Relaxed surfaces of SiHfAs (P4/nmm)

Miller indices refer to the conventional cell with roughly a = 3.6 Å, c = 8.2 Å. A slab's termination, or an adsorbate's site, needn't be the most stable one. Unless it was free, the lattice is the bulk crystal's, which may come from another functional.

A (001) slab with O added as an adsorbate (16 As, 16 Hf, 1 O and 16 Si atoms), relaxed in RPBE with the first 24 atoms held:
49
Lattice="7.2408 0 0 0 7.2408 0 0 0 29.7669" pbc="T T F"
As 2.715 2.715 6.359
As 6.336 2.715 6.359
As 2.715 6.336 6.359
As 6.336 6.336 6.359
Hf 0.905 0.905 7.281
Hf 4.525 0.905 7.281
Hf 0.905 4.525 7.281
Hf 4.525 4.525 7.281
Si 2.715 0.905 9.475
Si 6.336 0.905 9.475
Si 0.905 2.715 9.475
Si 4.525 2.715 9.475
Si 2.715 4.525 9.475
Si 6.336 4.525 9.475
Si 0.905 6.336 9.475
Si 4.525 6.336 9.475
Hf 2.715 2.715 11.641
Hf 6.336 2.715 11.641
Hf 2.715 6.336 11.641
Hf 6.336 6.336 11.641
As 0.905 0.905 12.676
As 4.525 0.905 12.676
As 0.905 4.525 12.676
As 4.525 4.525 12.676
As 2.713 2.716 14.586
As 6.338 2.716 14.586
As 2.722 6.345 14.591
As 6.329 6.345 14.591
Hf 0.905 0.901 15.625
Hf 4.525 0.917 15.636
Hf 0.905 4.539 15.617
Hf 4.525 4.523 15.607
Si 0.905 2.741 17.749
Si 2.7 0.912 17.816
Si 6.351 0.912 17.816
Si 4.525 2.714 17.782
Si 2.717 4.529 17.792
Si 6.334 4.529 17.792
Si 4.525 6.337 17.77
Si 0.905 6.345 17.85
Hf 2.594 2.754 20.015
Hf 6.457 2.754 20.015
Hf 2.784 6.272 20.008
Hf 6.267 6.272 20.008
As 4.525 0.949 20.708
O 0.905 1.979 20.9
As 4.525 4.476 20.954
As 0.905 4.65 21.331
As 0.905 7.006 21.907

A (001) slab (16 As, 16 Hf and 16 Si atoms), relaxed in RPBE with the first 24 atoms held:
48
Lattice="7.2408 0 0 0 7.2408 0 0 0 29.7669" pbc="T T F"
As 2.715 2.715 6.359
As 6.336 2.715 6.359
As 2.715 6.336 6.359
As 6.336 6.336 6.359
Hf 0.905 0.905 7.281
Hf 4.525 0.905 7.281
Hf 0.905 4.525 7.281
Hf 4.525 4.525 7.281
Si 2.715 0.905 9.475
Si 6.336 0.905 9.475
Si 0.905 2.715 9.475
Si 4.525 2.715 9.475
Si 2.715 4.525 9.475
Si 6.336 4.525 9.475
Si 0.905 6.336 9.475
Si 4.525 6.336 9.475
Hf 2.715 2.715 11.641
Hf 6.336 2.715 11.641
Hf 2.715 6.336 11.641
Hf 6.336 6.336 11.641
As 0.905 0.905 12.676
As 4.525 0.905 12.676
As 0.905 4.525 12.676
As 4.525 4.525 12.676
As 2.71 2.707 14.587
As 6.341 2.707 14.587
As 2.71 6.337 14.591
As 6.341 6.337 14.591
Hf 0.905 0.899 15.644
Hf 4.525 0.899 15.617
Hf 0.905 4.523 15.624
Hf 4.525 4.523 15.595
Si 2.705 0.893 17.809
Si 6.346 0.893 17.809
Si 0.905 2.706 17.843
Si 4.525 2.717 17.752
Si 2.722 4.519 17.763
Si 6.329 4.519 17.763
Si 0.905 6.331 17.827
Si 4.525 6.336 17.767
Hf 2.815 2.787 19.939
Hf 6.236 2.787 19.939
Hf 2.75 6.268 19.991
Hf 6.301 6.268 19.991
As 4.525 0.896 20.817
As 4.525 4.519 20.989
As 0.905 4.352 21.096
As 0.905 6.666 21.974
